Relaxed structures from a DFT study of CH3C(C)OH adsorbed on Cu(111)

They can include metastable forms and reference structures, such as a clean host or a free molecule. Learned potentials proposed many of the starting structures, and made any amorphous part.

A slab (C3Cu64H4O), relaxed in rev-vdW-DF2 with the first 32 atoms held:
72
Lattice="10.2041 0 0 -5.102 8.837 0 0 0 22.5" pbc="T T F"
Cu 1.276 0.736 6
Cu 3.826 0.736 6
Cu 6.378 0.736 6
Cu 8.929 0.736 6
Cu 0 2.946 6
Cu 2.551 2.946 6
Cu 5.102 2.946 6
Cu 7.653 2.946 6
Cu -1.276 5.155 6
Cu 1.275 5.155 6
Cu 3.826 5.155 6
Cu 6.378 5.155 6
Cu -2.551 7.364 6
Cu 0 7.364 6
Cu 2.551 7.364 6
Cu 5.102 7.364 6
Cu 0 0 8.083
Cu 2.551 0 8.083
Cu 5.102 0 8.083
Cu 7.653 0 8.083
Cu -1.276 2.209 8.083
Cu 1.275 2.209 8.083
Cu 3.826 2.209 8.083
Cu 6.378 2.209 8.083
Cu -2.551 4.418 8.083
Cu 0 4.418 8.083
Cu 2.551 4.418 8.083
Cu 5.102 4.418 8.083
Cu -3.827 6.628 8.083
Cu -1.276 6.628 8.083
Cu 1.276 6.628 8.083
Cu 3.826 6.628 8.083
Cu 7.622 1.495 10.139
Cu -1.309 3.699 10.141
Cu 6.35 3.699 10.138
Cu 5.077 5.907 10.15
Cu -1.308 8.12 10.148
Cu -0.009 1.479 10.175
Cu 2.523 1.481 10.153
Cu 5.056 1.486 10.171
Cu 1.25 3.694 10.15
Cu 3.799 3.696 10.152
Cu -2.586 5.922 10.162
Cu -0.034 5.91 10.151
Cu 2.523 5.908 10.155
Cu -3.851 8.12 10.151
Cu 1.243 8.12 10.153
Cu 3.803 8.118 10.153
Cu 6.352 0.763 12.201
Cu 8.874 0.763 12.205
Cu -0.053 2.984 12.21
Cu 2.517 2.992 12.205
Cu 5.078 2.985 12.208
Cu 7.613 2.97 12.216
Cu -1.313 5.166 12.207
Cu 1.238 5.174 12.218
Cu 3.788 5.177 12.218
Cu 6.333 5.162 12.21
Cu -0.017 7.372 12.201
Cu 2.516 7.387 12.22
Cu 5.046 7.366 12.201
Cu 1.196 0.794 12.297
Cu 3.825 0.808 12.283
Cu -2.603 7.328 12.26
C 2.531 0.005 13.485
C 2.368 0.04 14.847
H -3.229 7.049 14.897
H 2.87 2.103 15.144
O -3.113 7.782 15.545
C 2.588 1.223 15.731
H 1.672 1.437 16.303
H 3.384 0.998 16.459

A slab (C3Cu64H4O), relaxed in rev-vdW-DF2 with the first 32 atoms held:
72
Lattice="10.2041 0 0 -5.102 8.837 0 0 0 22.5" pbc="T T F"
Cu 1.276 0.736 6
Cu 3.826 0.736 6
Cu 6.378 0.736 6
Cu 8.929 0.736 6
Cu 0 2.946 6
Cu 2.551 2.946 6
Cu 5.102 2.946 6
Cu 7.653 2.946 6
Cu -1.276 5.155 6
Cu 1.275 5.155 6
Cu 3.826 5.155 6
Cu 6.378 5.155 6
Cu -2.551 7.364 6
Cu 0 7.364 6
Cu 2.551 7.364 6
Cu 5.102 7.364 6
Cu 0 0 8.083
Cu 2.551 0 8.083
Cu 5.102 0 8.083
Cu 7.653 0 8.083
Cu -1.276 2.209 8.083
Cu 1.275 2.209 8.083
Cu 3.826 2.209 8.083
Cu 6.378 2.209 8.083
Cu -2.551 4.418 8.083
Cu 0 4.418 8.083
Cu 2.551 4.418 8.083
Cu 5.102 4.418 8.083
Cu -3.827 6.628 8.083
Cu -1.276 6.628 8.083
Cu 1.276 6.628 8.083
Cu 3.826 6.628 8.083
Cu 1.248 3.703 10.145
Cu 6.349 3.698 10.138
Cu -0.037 5.905 10.148
Cu -1.302 8.117 10.147
Cu 1.245 8.123 10.145
Cu 3.793 8.114 10.141
Cu -0.028 1.488 10.153
Cu 2.524 1.489 10.154
Cu 5.07 1.494 10.154
Cu 7.62 1.507 10.168
Cu -1.316 3.691 10.159
Cu 3.812 3.692 10.158
Cu -2.588 5.909 10.159
Cu 2.526 5.906 10.151
Cu 5.089 5.895 10.168
Cu -3.854 8.117 10.153
Cu 3.776 0.747 12.21
Cu 6.329 0.727 12.204
Cu 1.237 0.758 12.225
Cu 8.899 0.75 12.204
Cu -0.026 2.962 12.206
Cu 2.501 2.963 12.211
Cu -1.293 5.195 12.209
Cu 1.233 5.175 12.213
Cu 3.762 5.186 12.21
Cu -2.586 7.404 12.206
Cu -0.04 7.385 12.212
Cu 2.513 7.388 12.213
Cu 5.061 7.398 12.201
Cu 5.019 2.925 12.273
Cu 7.649 2.961 12.288
Cu 6.364 5.229 12.296
C 6.311 3.707 13.502
H 4.967 2.377 14.933
C 6.4 3.614 14.866
H -2.169 4.972 15.145
O 5.57 2.816 15.577
C 7.362 4.348 15.741
H 7.95 3.629 16.333
H 6.808 4.981 16.452

A slab (C3Cu64H4O), relaxed in rev-vdW-DF2 with the first 32 atoms held:
72
Lattice="10.2041 0 0 -5.102 8.837 0 0 0 22.5" pbc="T T F"
Cu 1.276 0.736 6
Cu 3.826 0.736 6
Cu 6.378 0.736 6
Cu 8.929 0.736 6
Cu 0 2.946 6
Cu 2.551 2.946 6
Cu 5.102 2.946 6
Cu 7.653 2.946 6
Cu -1.276 5.155 6
Cu 1.275 5.155 6
Cu 3.826 5.155 6
Cu 6.378 5.155 6
Cu -2.551 7.364 6
Cu 0 7.364 6
Cu 2.551 7.364 6
Cu 5.102 7.364 6
Cu 0 0 8.083
Cu 2.551 0 8.083
Cu 5.102 0 8.083
Cu 7.653 0 8.083
Cu -1.276 2.209 8.083
Cu 1.275 2.209 8.083
Cu 3.826 2.209 8.083
Cu 6.378 2.209 8.083
Cu -2.551 4.418 8.083
Cu 0 4.418 8.083
Cu 2.551 4.418 8.083
Cu 5.102 4.418 8.083
Cu -3.827 6.628 8.083
Cu -1.276 6.628 8.083
Cu 1.276 6.628 8.083
Cu 3.826 6.628 8.083
Cu 7.623 1.495 10.139
Cu -1.309 3.698 10.141
Cu 6.35 3.698 10.138
Cu -1.308 8.12 10.147
Cu -0.009 1.478 10.176
Cu 2.523 1.481 10.153
Cu 5.056 1.486 10.171
Cu 1.25 3.694 10.151
Cu 3.799 3.696 10.152
Cu -2.586 5.922 10.162
Cu -0.035 5.91 10.151
Cu 2.523 5.908 10.155
Cu 5.077 5.907 10.15
Cu -3.851 8.121 10.151
Cu 1.243 8.12 10.153
Cu 3.803 8.118 10.153
Cu 6.352 0.763 12.201
Cu 8.875 0.763 12.205
Cu -0.052 2.983 12.21
Cu 2.517 2.992 12.205
Cu 5.078 2.985 12.208
Cu 7.613 2.969 12.216
Cu -1.313 5.166 12.207
Cu 1.238 5.174 12.218
Cu 3.788 5.177 12.218
Cu 6.332 5.161 12.21
Cu -0.018 7.373 12.201
Cu 2.515 7.387 12.22
Cu 5.046 7.366 12.201
Cu 1.198 0.794 12.3
Cu 3.826 0.807 12.282
Cu -2.604 7.327 12.259
C 2.533 0.002 13.486
C 2.382 0.03 14.848
H -3.236 7.045 14.892
H 2.895 2.089 15.153
O -3.107 7.773 15.543
C 2.627 1.204 15.738
H 1.726 1.413 16.336
H 3.441 0.971 16.443
